Relaxed crystal structures

GeSi3As (P-3m1), relaxed in r2SCAN+rVV10:
{"group": "P-3m1", "cell": {"a": 3.824, "c": 17.008}, "sites": [["Si", "2d", "1/3", "2/3", 0.0233], ["Si", "2d", "1/3", "2/3", 0.1618], ["Si", "2c", 0, 0, 0.2079], ["Ge", "2c", 0, 0, 0.3487], ["As", "2d", "1/3", "2/3", 0.5866]]}

Ge2Si7Cl (R-3m), relaxed in r2SCAN+rVV10:
{"group": "R-3m", "cell": {"a": 3.876, "c": 98.966}, "sites": [["Si", "6c", 0, 0, 0.3372], ["Si", "6c", 0, 0, 0.361], ["Si", "6c", 0, 0, 0.0355], ["Si", "6c", 0, 0, 0.0593], ["Si", "6c", 0, 0, 0.7337], ["Si", "6c", 0, 0, 0.7575], ["Ge", "6c", 0, 0, 0.4323], ["Ge", "6c", 0, 0, 0.457], ["Si", "6c", 0, 0, 0.1316], ["Cl", "6c", 0, 0, 0.1524]]}
